Relaxed structures from a DFT study of an O vacancy holding one H in amorphous In-Al-Zn oxide (In:Al:Zn = 3:1:2)

They can include metastable forms and reference structures, such as a clean host or a free molecule. Learned potentials proposed many of the starting structures, and made any amorphous part.

A periodic cell (Al11HIn33O87Zn22, charge -1), relaxed in r2SCAN:
154
Lattice="12.4823 0 0 0 12.4823 0 0 0 12.4823" pbc="T T T"
O 4.77 4.574 0.101
O 1.263 9.182 0.078
O 0.141 3.106 0.224
O 2.144 5.436 0.192
Al 7.158 8.564 0.211
In 4.134 9.864 0.415
O 11.004 11.581 0.362
O 6.811 6.88 0.457
In 0.791 11.158 0.515
In 0.003 5.12 0.611
Zn 6.258 3.48 0.679
In 8.707 6.024 0.697
O 2.991 2.402 0.774
Zn 9.398 3.191 0.883
Al 1.254 1.972 1.02
O 8.713 8.661 1.039
O 6.152 9.745 0.971
Zn 10.341 9.815 1.006
O 2.962 11.517 1.001
H 5.674 12.017 1.05
O 10.462 4.845 1.21
In 2.093 7.553 1.19
Al 9.835 0.266 1.273
In 4.462 0.844 1.305
Zn 7.321 11.312 1.332
O 7.998 0.828 1.381
O 0.018 7.071 1.362
In 3.387 4.425 1.629
O 9.185 11.238 2.166
O 10.83 1.338 2.294
O 5.672 2.579 2.301
O 3.236 9.083 2.383
O 3.034 6.302 2.65
O 1.206 1.562 2.701
O 0.306 4.577 2.717
O 8.864 6.662 2.739
O 0.63 11.087 2.684
O 8.72 3.535 2.784
Al 8.948 8.437 2.798
O 10.72 8.734 2.833
In 11.275 6.594 2.982
In 11.046 3.4 3.096
In 2.715 10.99 3.147
In 7.59 1.835 3.159
O 3.89 0.292 3.286
O 3.166 3.696 3.614
In 12.175 0.433 3.69
Zn 3.801 7.876 3.757
Zn 12.04 9.789 3.799
O 8.142 9.361 4.012
Zn 2.613 1.652 4.077
Zn 5.057 3.319 4.088
In 1.754 5.279 4.127
In 8.24 5.135 4.219
O 10.474 5.104 4.286
In 8.947 11.315 4.349
In 5.723 12.319 4.366
O 8.881 0.897 4.507
O 5.982 5.005 4.493
O 0.159 6.829 4.55
O 11.071 11.318 4.619
O 11.538 2.281 4.772
O 6.354 2.02 4.877
O 5.223 8.16 5.096
O 3.248 10.662 5.162
O 1.166 0.549 5.292
O 2.738 7.026 5.257
O 0.781 9.507 5.287
Zn 7.205 8.377 5.361
O 3.778 1.775 5.633
O 8.188 6.733 5.57
Al 1.17 7.837 5.598
Zn 9.837 1.971 5.767
Zn 11.611 5.329 5.813
O 8.496 3.738 5.89
O 0.876 4.433 5.888
In 4.952 6.188 5.873
Zn 1.582 11.252 6.09
In 0.538 2.358 6.278
Al 7.153 2.667 6.299
O 5.489 11.752 6.407
In 4.607 9.804 6.511
Zn 11.178 10.688 6.48
O 9.063 11.127 6.558
Zn 3.854 3.174 6.884
O 10.729 8.866 6.908
Zn 3.901 0.462 7.033
O 6.924 9.399 7.058
O 3.595 5.079 7.155
O 0.68 7.234 7.181
O 8.005 1.429 7.298
In 8.414 5.739 7.346
O 11.048 1.969 7.381
O 5.903 3.255 7.364
O 10.698 5.912 7.439
In 7.312 11.88 7.426
Zn 1.69 5.563 7.54
Zn 8.942 9.325 7.496
O 6.182 6.19 7.593
O 0.138 11.421 7.574
O 2.117 2.45 7.706
Al 11.494 7.532 7.668
O 3.076 11.393 8.039
O 4.417 8.574 8.145
Zn 11.873 0.484 8.43
O 5.125 0.994 8.574
O 8.467 7.593 8.552
O 8.474 4.266 8.748
O 0.518 4.505 8.741
In 6.406 8.061 8.677
In 9.405 2.288 8.788
Al 6.106 2.406 8.92
Zn 1.405 10.572 8.886
In 4.739 5.379 8.969
Al 1.361 3.03 9.154
O 6.607 11.233 9.299
O 11.323 7.533 9.423
O 9.272 10.223 9.515
In 11.265 5.329 9.603
O 1.584 8.81 9.569
O 0.465 1.637 9.717
O 2.867 6.182 9.726
In 4.509 11.801 9.668
O 10.454 0.58 9.826
O 7.574 2.007 9.899
O 5.195 3.596 9.868
In 3.522 8.254 10.072
O 5.421 6.961 10.2
O 10.487 3.514 10.312
In 9.437 8.094 10.354
Al 7.759 10.575 10.409
O 2.282 3.623 10.52
O 0.399 11.221 10.545
Zn 8.529 4.458 10.618
Zn 1.597 0.304 10.682
In 10.75 11.181 10.742
O 3.407 0.676 10.837
O 4.258 10.123 10.822
Al 1.924 5.315 10.899
In 0.189 8.269 10.992
O 7.46 8.92 10.974
O 0.255 5.998 11.075
O 9.465 6.168 11.177
In 11.545 1.926 11.315
In 3.979 2.665 11.275
O 10.832 9.153 11.604
In 7.652 1.137 11.748
O 8.108 11.583 11.78
Zn 5.145 6.417 12.09
O 5.692 1.785 12.168
O 3.742 7.821 12.295
O 0.722 0.684 12.43
O 9.766 1.577 12.365
O 7.924 4.094 12.418

A periodic cell (Al11HIn33O87Zn22, charge -1), relaxed in HSE06:
154
Lattice="12.4823 0 0 0 12.4823 0 0 0 12.4823" pbc="T T T"
O 4.773 4.576 0.107
O 1.208 9.177 0.103
O 0.148 3.098 0.23
O 2.146 5.43 0.18
Al 7.145 8.58 0.226
In 4.134 9.881 0.41
O 10.999 11.59 0.356
O 6.797 6.903 0.489
In 0.807 11.166 0.507
In 0.024 5.11 0.624
Zn 6.251 3.479 0.708
In 8.69 6.038 0.697
O 3.008 2.381 0.763
Zn 9.406 3.216 0.884
Al 1.267 1.96 1.014
O 8.696 8.679 1.048
O 6.141 9.771 0.967
Zn 10.32 9.831 0.992
O 2.955 11.506 1.008
H 5.631 12.022 1.013
O 10.473 4.88 1.211
In 2.097 7.563 1.188
Al 9.847 0.273 1.293
In 4.485 0.865 1.346
O 8.012 0.831 1.393
O 0.05 7.04 1.394
Zn 7.334 11.318 1.38
In 3.37 4.423 1.612
O 9.205 11.251 2.198
O 10.856 1.329 2.315
O 5.689 2.53 2.324
O 3.24 9.07 2.383
O 3.02 6.289 2.625
O 1.212 1.534 2.688
O 0.316 4.556 2.722
O 8.876 6.662 2.741
O 0.649 11.096 2.68
O 8.745 3.507 2.777
Al 8.959 8.441 2.791
O 10.725 8.72 2.782
In 11.239 6.564 2.948
In 11.082 3.373 3.093
In 2.724 10.961 3.147
In 7.623 1.821 3.179
O 3.908 0.241 3.319
O 3.153 3.707 3.579
In 12.192 0.422 3.715
Zn 12.025 9.806 3.708
Zn 3.752 7.835 3.78
O 8.189 9.344 4.034
Zn 2.613 1.642 4.059
Zn 5.014 3.19 4.125
In 1.744 5.299 4.118
In 8.281 5.077 4.218
O 10.473 5.06 4.265
In 5.8 12.202 4.273
In 8.966 11.316 4.418
O 8.912 0.897 4.522
O 6.047 4.839 4.507
O 0.034 6.831 4.564
O 11.077 11.309 4.639
O 11.58 2.273 4.772
O 6.373 1.894 4.883
O 5.217 8.019 5.083
O 2.595 7.053 5.197
O 3.201 10.505 5.159
O 1.2 0.575 5.307
Zn 7.229 8.346 5.343
O 0.643 9.518 5.321
O 3.776 1.877 5.614
O 8.091 6.632 5.582
Al 1.064 7.845 5.578
Zn 9.859 2.027 5.742
O 8.53 3.658 5.845
Zn 11.599 5.365 5.796
O 0.872 4.454 5.884
In 5.159 6.068 5.886
Zn 1.743 11.357 6.199
In 0.55 2.385 6.279
Al 7.134 2.677 6.253
O 5.442 11.693 6.303
Zn 11.534 10.45 6.356
In 4.655 9.704 6.455
O 8.823 11.206 6.569
Zn 3.828 3.237 6.916
Zn 4.013 0.503 6.956
O 10.663 8.879 6.971
O 6.841 9.305 7.009
O 3.634 5.16 7.135
O 0.62 7.257 7.179
O 5.877 3.29 7.3
O 7.875 1.53 7.43
O 11.04 1.983 7.382
In 8.428 5.801 7.41
O 10.675 5.91 7.446
Zn 1.7 5.61 7.501
Zn 8.904 9.49 7.529
In 7.153 12.011 7.468
O 0.193 11.432 7.588
O 2.108 2.499 7.706
O 6.213 6.175 7.673
Al 11.44 7.531 7.691
O 3.048 11.483 8.003
O 4.406 8.637 8.186
Zn 11.86 0.482 8.415
O 5.316 0.904 8.479
O 8.454 7.659 8.558
O 8.473 4.276 8.741
In 6.386 8.08 8.691
In 9.421 2.312 8.797
Al 6.218 2.401 8.831
O 0.563 4.559 8.773
Zn 1.407 10.572 8.92
In 4.734 5.378 8.999
Al 1.369 3.058 9.164
O 6.566 11.135 9.287
O 11.302 7.508 9.444
O 9.265 10.254 9.549
In 11.293 5.334 9.615
O 1.567 8.806 9.597
In 4.495 11.785 9.619
O 0.454 1.674 9.71
O 2.879 6.188 9.742
O 10.468 0.596 9.835
O 5.185 3.534 9.774
O 7.615 2.077 9.964
In 3.509 8.262 10.083
O 5.409 6.971 10.21
O 10.501 3.539 10.31
In 9.422 8.107 10.36
Al 7.743 10.579 10.423
O 2.307 3.626 10.527
Zn 8.527 4.455 10.626
O 0.403 11.247 10.553
Zn 1.601 0.35 10.667
O 3.422 0.725 10.696
In 10.761 11.196 10.744
O 4.174 10.158 10.822
Al 1.917 5.314 10.889
In 0.173 8.264 11.007
O 7.46 8.926 10.996
O 0.253 6.007 11.096
O 9.417 6.192 11.188
In 11.545 1.936 11.315
In 4.017 2.664 11.254
O 10.825 9.162 11.586
In 7.653 1.148 11.774
O 8.059 11.604 11.78
Zn 5.137 6.436 12.108
O 5.697 1.799 12.183
O 3.729 7.847 12.295
O 0.737 0.683 12.419
O 9.783 1.592 12.385
O 7.919 4.117 12.446

A periodic cell (Al11HIn33O87Zn22, charge +1), relaxed in r2SCAN:
154
Lattice="12.4823 0 0 0 12.4823 0 0 0 12.4823" pbc="T T T"
O 1.341 9.228 0.037
O 4.826 4.529 0.087
O 2.139 5.457 0.106
O 0.038 3.114 0.208
Al 7.125 8.628 0.213
In 4.092 9.765 0.314
In 0.724 11.174 0.412
O 10.983 11.596 0.418
In 12.435 5.158 0.468
O 6.794 6.945 0.49
In 8.657 5.961 0.713
O 2.928 2.508 0.791
Zn 6.319 3.438 0.771
O 6.14 9.939 0.866
Al 1.216 2.038 0.952
Zn 9.377 3.187 1.01
Zn 10.455 9.762 1.041
O 3.17 11.535 0.993
In 2.084 7.518 1.106
O 8.624 8.886 1.116
In 4.306 0.881 1.191
O 12.45 7.121 1.189
O 10.484 4.801 1.278
Zn 7.635 11.092 1.276
Al 9.84 0.257 1.356
O 7.903 0.625 1.446
In 3.345 4.483 1.568
O 3.24 9.003 2.215
O 5.592 2.482 2.297
O 9.324 11.25 2.32
O 10.747 1.374 2.382
O 0.47 4.739 2.595
O 3.081 6.327 2.591
O 0.693 11.147 2.613
O 0.985 1.806 2.669
O 8.352 3.574 2.672
O 8.939 6.71 2.687
Al 8.996 8.484 2.814
O 10.788 8.751 2.82
In 11.328 6.586 2.903
In 11.432 3.37 2.993
In 2.766 10.927 3.035
O 3.783 0.392 3.238
In 7.484 1.756 3.175
O 3.182 3.75 3.576
Zn 3.897 7.898 3.64
In 12.158 0.41 3.685
Zn 12.138 9.801 3.79
Zn 2.476 1.85 3.937
Zn 5.097 3.472 3.938
In 1.828 5.353 4.129
O 8.198 9.378 4.058
O 10.566 5.013 4.165
In 8.319 5.102 4.155
H 3.849 10.326 4.346
O 6.027 5.051 4.48
O 0.201 6.915 4.498
In 9.028 11.282 4.46
O 8.697 0.84 4.604
O 11.16 11.281 4.663
O 11.513 2.289 4.759
O 6.196 1.995 4.87
O 5.312 8.174 5.017
In 4.789 0.327 5.092
O 1.102 9.591 5.144
O 1.126 0.594 5.242
O 2.823 7.067 5.192
Zn 7.31 8.311 5.37
O 8.309 6.677 5.523
O 3.53 1.849 5.626
Al 1.261 7.885 5.552
Zn 9.808 2.061 5.65
Zn 11.64 5.347 5.739
O 6.18 11.458 5.697
O 8.482 3.64 5.805
O 0.893 4.424 5.812
In 4.95 6.23 5.827
Zn 1.528 11.325 6.079
Al 7.077 2.677 6.24
In 0.481 2.392 6.279
In 4.864 9.845 6.366
O 3.474 11.513 6.388
Zn 11.162 10.746 6.572
O 9.165 11.16 6.634
Zn 3.876 3.238 6.804
O 10.788 8.874 6.866
O 3.6 5.108 7.097
O 0.736 7.287 7.131
O 7.026 9.341 7.079
O 10.975 1.922 7.349
O 5.829 3.289 7.303
In 8.44 5.744 7.335
O 7.712 1.482 7.433
O 10.752 5.915 7.384
In 7.349 11.863 7.378
O 6.209 6.204 7.522
Zn 9.014 9.295 7.542
Zn 3.183 0.649 7.595
Zn 1.765 5.678 7.649
Al 11.542 7.543 7.645
O 0.153 11.438 7.596
O 2.112 2.357 7.73
O 4.47 8.698 8.066
Zn 11.86 0.494 8.47
O 5.033 0.923 8.463
O 0.541 4.456 8.644
O 8.486 7.539 8.563
O 8.46 4.245 8.711
In 6.418 8.039 8.668
Al 6.169 2.278 8.784
In 9.368 2.267 8.771
In 4.822 5.286 8.887
Zn 1.229 10.535 9.04
O 2.585 11.927 9.04
Al 1.363 3.014 9.17
O 6.623 11.285 9.269
O 11.316 7.517 9.402
In 11.29 5.291 9.504
O 9.265 10.159 9.485
O 2.864 6.146 9.562
O 1.555 8.753 9.568
O 0.456 1.64 9.747
O 10.415 0.59 9.846
O 5.265 3.496 9.787
O 7.566 1.967 9.935
In 4.563 11.882 9.864
In 3.531 8.236 9.955
O 5.417 6.889 10.127
O 10.482 3.512 10.275
In 9.431 8.042 10.371
Al 7.752 10.543 10.358
O 2.338 3.623 10.488
Zn 1.743 0.336 10.624
Zn 8.551 4.436 10.601
O 0.235 11.173 10.665
Al 1.96 5.326 10.815
O 4.37 10.051 10.766
In 10.618 11.179 10.804
O 0.273 5.965 10.965
In 0.158 8.274 11.019
O 7.436 8.904 10.96
O 3.59 0.727 11.224
O 9.448 6.146 11.234
In 11.488 1.899 11.302
In 4.097 2.758 11.304
O 10.789 9.111 11.65
O 8.24 11.537 11.716
In 7.709 1.099 11.772
Zn 5.194 6.391 12.031
O 3.735 7.741 12.167
O 5.764 1.673 12.295
O 0.805 0.699 12.391
O 7.929 4.065 12.398
O 9.727 1.572 12.463

A periodic cell (Al11HIn33O87Zn22, charge +1), relaxed in HSE06:
154
Lattice="12.4823 0 0 0 12.4823 0 0 0 12.4823" pbc="T T T"
O 0.092 3.096 0.148
O 4.812 4.564 0.08
O 2.113 5.458 0.109
O 1.253 9.234 0.052
Al 7.147 8.63 0.206
In 4.159 9.775 0.345
In 0.646 11.168 0.4
O 10.961 11.596 0.372
In 12.435 5.112 0.517
O 6.763 6.966 0.489
In 8.633 6.012 0.72
O 2.96 2.509 0.778
Zn 6.277 3.459 0.763
Al 1.24 2.011 0.93
Zn 9.374 3.204 0.901
O 6.187 9.93 0.892
Zn 10.411 9.758 1.019
O 3.327 11.573 1.003
In 2.062 7.566 1.101
O 8.656 8.799 1.097
O 10.441 4.832 1.221
O 12.459 7.082 1.206
Al 9.848 0.269 1.325
In 4.365 0.931 1.262
Zn 7.628 11.136 1.254
O 7.926 0.653 1.43
In 3.349 4.537 1.539
O 3.254 9.039 2.212
O 10.802 1.368 2.314
O 9.33 11.23 2.257
O 5.676 2.517 2.35
O 1.101 1.65 2.61
O 2.994 6.37 2.576
O 0.73 11.13 2.583
O 0.273 4.675 2.661
O 8.849 6.681 2.71
O 8.668 3.483 2.797
Al 8.985 8.444 2.81
O 10.774 8.726 2.828
In 11.335 6.594 2.913
In 2.808 10.975 2.991
In 11.062 3.441 3.067
In 7.557 1.764 3.189
O 3.866 0.378 3.272
O 3.123 3.816 3.463
In 12.184 0.468 3.656
Zn 3.834 7.906 3.663
Zn 12.181 9.804 3.752
Zn 2.491 1.88 3.893
O 8.196 9.374 4.029
Zn 5.013 3.367 4.065
In 1.756 5.336 4.07
In 8.26 5.111 4.206
O 10.488 5.148 4.236
H 3.73 10.323 4.419
In 9.109 11.236 4.401
O 8.805 0.771 4.51
O 5.984 4.996 4.495
O 0.209 6.916 4.492
O 11.227 11.298 4.626
O 11.472 2.303 4.738
O 6.339 1.917 4.904
O 5.259 8.177 5.051
In 4.796 0.395 5.152
O 1.158 0.681 5.242
O 2.803 7.018 5.203
O 1.089 9.574 5.176
Zn 7.261 8.34 5.345
O 3.742 2.146 5.379
O 8.206 6.676 5.57
Al 1.259 7.867 5.561
Zn 9.796 1.945 5.717
O 8.496 3.663 5.832
O 0.886 4.438 5.817
Zn 11.638 5.384 5.754
In 4.944 6.207 5.831
O 6.118 11.479 5.784
Zn 1.509 11.356 6.031
In 0.442 2.426 6.257
Al 7.165 2.617 6.285
In 4.829 9.883 6.38
O 3.444 11.627 6.387
Zn 11.193 10.698 6.535
O 9.194 11.086 6.565
Zn 3.919 3.191 6.916
O 10.804 8.842 6.885
O 3.619 5.083 7.132
O 0.727 7.256 7.132
O 7.028 9.341 7.073
O 8.013 1.392 7.297
O 5.905 3.175 7.349
O 11.048 1.943 7.362
In 8.411 5.732 7.358
O 10.747 5.901 7.415
In 7.427 11.827 7.353
Zn 9.016 9.252 7.518
Zn 1.749 5.612 7.551
O 6.158 6.193 7.554
O 0.162 11.433 7.572
Zn 3.139 0.575 7.731
O 2.172 2.315 7.696
Al 11.546 7.52 7.67
O 4.455 8.773 8.087
Zn 11.88 0.489 8.464
O 4.991 0.946 8.523
O 0.565 4.411 8.612
O 8.457 7.533 8.568
In 6.393 8.05 8.633
O 8.47 4.243 8.732
In 9.375 2.273 8.776
Al 6.067 2.314 8.896
In 4.755 5.357 8.939
Zn 1.179 10.502 9.039
Al 1.405 2.986 9.142
O 2.61 11.812 9.107
O 6.636 11.3 9.234
O 11.305 7.484 9.419
In 11.332 5.255 9.477
O 9.257 10.177 9.468
O 2.855 6.175 9.616
O 1.532 8.736 9.609
O 0.499 1.621 9.728
O 10.427 0.606 9.833
O 5.201 3.559 9.82
O 7.522 1.926 9.885
In 4.594 11.863 9.903
In 3.514 8.277 9.977
O 5.391 6.964 10.128
O 10.491 3.514 10.269
Al 7.744 10.55 10.338
In 9.417 8.047 10.356
O 2.338 3.631 10.466
Zn 1.763 0.304 10.634
Zn 8.569 4.494 10.613
O 0.199 11.183 10.64
Al 1.933 5.32 10.822
O 4.426 10.044 10.803
In 10.606 11.18 10.77
O 0.241 5.926 10.981
In 0.127 8.235 11.031
O 7.454 8.923 10.963
O 3.608 0.749 11.172
In 11.517 1.897 11.274
In 4.055 2.761 11.33
O 9.377 6.188 11.255
O 10.774 9.114 11.62
O 8.195 11.559 11.693
In 7.698 1.11 11.752
Zn 5.166 6.44 12.03
O 3.701 7.781 12.184
O 5.765 1.7 12.309
O 0.823 0.669 12.372
O 9.725 1.571 12.406
O 7.899 4.094 12.425

A periodic cell (Al11HIn33O87Zn22, charge +1), relaxed in r2SCAN:
154
Lattice="12.4823 0 0 0 12.4823 0 0 0 12.4823" pbc="T T T"
O 4.745 4.545 0.042
O 1.416 9.256 0.107
O 0.151 3.11 0.199
O 2.13 5.417 0.208
Al 7.131 8.54 0.203
In 3.756 9.81 0.224
O 10.974 11.604 0.396
O 6.788 6.868 0.49
Zn 6.247 3.469 0.599
In 12.447 5.12 0.566
In 0.73 11.194 0.56
In 8.682 5.956 0.737
O 3.013 2.358 0.807
Zn 9.345 3.123 0.935
Al 1.267 1.983 1
O 5.924 9.641 0.981
Zn 10.279 9.868 1.028
O 3.022 11.574 1.016
O 8.618 8.782 1.083
O 10.456 4.776 1.222
O 12.472 7.121 1.249
In 2.088 7.476 1.199
Al 9.817 0.319 1.286
In 4.734 0.67 1.403
O 8.022 1.021 1.361
Zn 7.226 11.573 1.391
In 3.37 4.363 1.596
H 5.756 9.407 1.906
O 9.095 11.34 2.186
O 10.777 1.381 2.319
O 5.706 2.672 2.277
O 3.266 9.083 2.384
O 3.083 6.266 2.636
O 1.064 1.71 2.699
O 0.324 4.687 2.695
O 8.903 6.701 2.716
O 0.659 11.142 2.708
O 8.695 3.568 2.827
Al 8.958 8.469 2.801
O 10.73 8.797 2.841
In 11.335 6.652 2.962
In 11.09 3.452 3.072
In 7.535 1.878 3.19
In 2.742 10.996 3.151
O 3.757 0.43 3.284
In 12.139 0.473 3.704
O 3.186 3.702 3.661
Zn 3.848 7.82 3.703
Zn 12.104 9.813 3.837
Zn 5.143 3.581 3.922
Zn 2.474 1.803 4.03
O 8.104 9.399 3.984
In 1.776 5.309 4.134
In 8.312 5.18 4.221
O 10.534 5.169 4.27
In 8.985 11.282 4.381
O 8.687 0.826 4.549
O 6.042 5.141 4.517
O 0.238 6.922 4.514
O 11.096 11.324 4.63
O 11.436 2.309 4.772
O 6.213 2.084 4.879
In 4.911 0.32 5.002
O 5.3 8.183 4.995
O 1.005 9.576 5.227
O 3.464 10.956 5.195
O 1.113 0.625 5.318
O 2.816 7.037 5.256
Zn 7.297 8.336 5.36
O 8.323 6.749 5.59
Al 1.259 7.882 5.599
Zn 9.751 1.962 5.738
O 3.587 1.679 5.785
O 8.483 3.744 5.849
Zn 11.643 5.398 5.81
O 0.886 4.45 5.875
In 4.949 6.276 5.903
O 6.109 11.466 5.897
Zn 1.646 11.322 6.125
In 0.417 2.424 6.3
Al 7.132 2.712 6.269
In 4.845 9.803 6.38
Zn 11.161 10.748 6.529
O 9.136 11.114 6.595
Zn 3.938 3.251 6.74
O 10.785 8.891 6.921
O 3.62 5.079 7.127
O 7.006 9.273 7.075
O 8.028 1.482 7.231
O 0.731 7.265 7.17
O 11.01 1.967 7.373
O 5.885 3.259 7.355
In 8.455 5.757 7.372
In 7.413 11.948 7.427
O 10.745 5.944 7.455
Zn 8.979 9.285 7.515
Zn 3.199 0.818 7.589
Zn 1.74 5.602 7.609
O 6.209 6.173 7.592
O 0.139 11.436 7.589
O 2.102 2.43 7.737
Al 11.549 7.568 7.697
O 4.465 8.635 8.053
O 2.931 11.44 8.055
O 5.148 0.842 8.301
Zn 11.828 0.487 8.424
O 8.506 7.57 8.618
O 0.519 4.46 8.675
In 6.433 8.029 8.702
Al 6.04 2.284 8.848
In 9.384 2.317 8.782
O 8.431 4.265 8.758
Zn 1.329 10.52 8.908
In 4.803 5.266 8.955
Al 1.347 3.02 9.196
O 6.63 11.196 9.226
O 11.351 7.555 9.455
In 11.326 5.344 9.567
O 2.865 6.1 9.632
O 1.571 8.773 9.603
O 9.26 10.228 9.609
In 4.541 11.706 9.551
O 0.446 1.614 9.711
O 10.419 0.581 9.817
O 7.516 1.875 9.791
O 5.092 3.424 9.812
In 3.522 8.171 9.936
O 5.397 6.903 10.165
O 10.498 3.552 10.283
In 9.467 8.113 10.403
Al 7.714 10.582 10.439
O 3.387 0.686 10.539
O 2.258 3.6 10.561
Zn 8.605 4.532 10.614
O 0.39 11.179 10.595
Zn 1.584 0.263 10.673
O 4.274 10.046 10.72
In 10.765 11.194 10.757
Al 1.968 5.304 10.911
O 0.299 5.992 11.047
O 7.387 8.928 10.993
In 0.209 8.266 11.076
In 11.541 1.953 11.297
In 3.935 2.576 11.328
O 9.466 6.212 11.262
In 7.677 1.176 11.694
O 10.863 9.163 11.669
O 7.886 11.583 11.858
Zn 5.134 6.398 12.075
O 5.678 1.683 12.175
O 3.67 7.737 12.215
O 9.779 1.558 12.32
O 0.745 0.685 12.418
O 7.933 4.055 12.375

A periodic cell (Al11HIn33O87Zn22, charge +1), relaxed in HSE06:
154
Lattice="12.4823 0 0 0 12.4823 0 0 0 12.4823" pbc="T T T"
O 4.751 4.574 0.08
O 1.375 9.251 0.107
O 0.146 3.114 0.176
O 2.112 5.438 0.191
Al 7.142 8.533 0.203
In 3.767 9.804 0.22
O 10.981 11.592 0.395
O 6.809 6.864 0.481
Zn 6.232 3.471 0.608
In 12.444 5.116 0.57
In 0.75 11.198 0.564
In 8.685 5.937 0.741
O 2.983 2.418 0.782
Zn 9.331 3.097 0.946
Al 1.264 1.994 0.987
O 5.898 9.586 0.964
Zn 10.281 9.86 1.015
O 3.029 11.547 1.012
O 8.609 8.805 1.098
O 10.456 4.76 1.222
In 2.074 7.486 1.19
Al 9.835 0.328 1.275
O 12.473 7.096 1.278
In 4.88 0.592 1.443
O 8.069 1.074 1.361
Zn 7.247 11.588 1.39
In 3.332 4.38 1.574
H 5.738 9.367 1.889
O 9.096 11.364 2.186
O 10.79 1.387 2.316
O 5.754 2.634 2.29
O 3.256 9.079 2.389
O 3.042 6.268 2.624
O 1.074 1.7 2.682
O 0.323 4.662 2.692
O 8.908 6.698 2.712
O 0.681 11.145 2.703
Al 8.965 8.465 2.799
O 10.733 8.793 2.836
O 8.711 3.563 2.853
In 11.326 6.65 2.964
In 11.086 3.458 3.073
In 2.761 11 3.128
In 7.564 1.873 3.209
O 3.782 0.42 3.276
O 3.196 3.717 3.637
In 12.155 0.483 3.69
Zn 3.817 7.809 3.711
Zn 12.116 9.821 3.821
Zn 5.154 3.558 3.9
Zn 2.498 1.81 3.99
O 8.128 9.395 3.992
In 1.764 5.298 4.121
In 8.32 5.161 4.237
O 10.532 5.173 4.265
In 9.018 11.277 4.367
O 6.041 5.117 4.521
O 0.222 6.903 4.515
O 8.681 0.804 4.566
O 11.112 11.332 4.619
O 11.445 2.309 4.759
O 6.213 2.047 4.886
In 4.888 0.318 5.017
O 5.281 8.156 5.013
O 0.989 9.555 5.232
O 3.455 10.934 5.175
O 1.115 0.633 5.302
O 2.794 7.012 5.254
Zn 7.291 8.328 5.35
O 8.286 6.714 5.605
Al 1.243 7.865 5.592
Zn 9.759 1.976 5.723
O 3.582 1.683 5.789
O 8.482 3.69 5.829
Zn 11.646 5.406 5.806
O 0.882 4.437 5.862
In 4.969 6.243 5.904
O 6.047 11.475 5.957
Zn 1.637 11.32 6.104
In 0.42 2.415 6.283
Al 7.133 2.671 6.274
In 4.83 9.79 6.373
Zn 11.164 10.732 6.52
O 9.129 11.101 6.578
Zn 3.967 3.241 6.76
O 10.777 8.884 6.933
O 3.635 5.076 7.135
O 7.005 9.26 7.067
O 0.718 7.257 7.164
O 8.011 1.456 7.266
O 11.014 1.977 7.366
O 5.9 3.247 7.359
In 8.445 5.776 7.399
In 7.419 11.926 7.42
O 10.741 5.942 7.456
Zn 8.976 9.287 7.528
Zn 3.2 0.834 7.614
Zn 1.743 5.593 7.576
O 6.189 6.173 7.611
O 0.132 11.447 7.575
O 2.076 2.429 7.731
Al 11.541 7.561 7.699
O 4.467 8.674 8.068
O 2.929 11.456 8.064
O 5.131 0.869 8.346
Zn 11.834 0.5 8.425
O 8.485 7.578 8.634
O 0.542 4.484 8.693
In 6.416 8.031 8.687
In 9.383 2.32 8.774
O 8.453 4.273 8.75
Al 6.049 2.3 8.868
Zn 1.324 10.534 8.902
In 4.78 5.282 8.979
Al 1.352 3.031 9.194
O 6.637 11.212 9.229
O 11.337 7.543 9.453
In 11.34 5.345 9.555
O 2.867 6.12 9.645
O 1.566 8.783 9.605
O 9.267 10.242 9.621
In 4.538 11.713 9.553
O 0.444 1.637 9.719
O 10.426 0.586 9.81
O 7.528 1.922 9.82
O 5.088 3.443 9.82
In 3.513 8.189 9.936
O 5.384 6.931 10.163
O 10.505 3.565 10.26
In 9.46 8.115 10.408
Al 7.72 10.595 10.442
O 3.386 0.687 10.543
O 2.278 3.613 10.545
Zn 8.617 4.532 10.619
O 0.383 11.199 10.578
Zn 1.578 0.287 10.685
O 4.252 10.061 10.719
In 10.771 11.208 10.761
Al 1.951 5.31 10.898
O 7.406 8.944 11.004
O 0.282 6.001 11.051
In 0.202 8.273 11.057
In 11.537 1.976 11.281
In 3.934 2.563 11.336
O 9.441 6.227 11.276
O 10.862 9.163 11.648
In 7.677 1.187 11.702
O 7.885 11.605 11.851
Zn 5.133 6.42 12.083
O 5.679 1.692 12.182
O 3.651 7.753 12.214
O 9.8 1.548 12.3
O 0.744 0.68 12.429
O 7.936 4.05 12.388
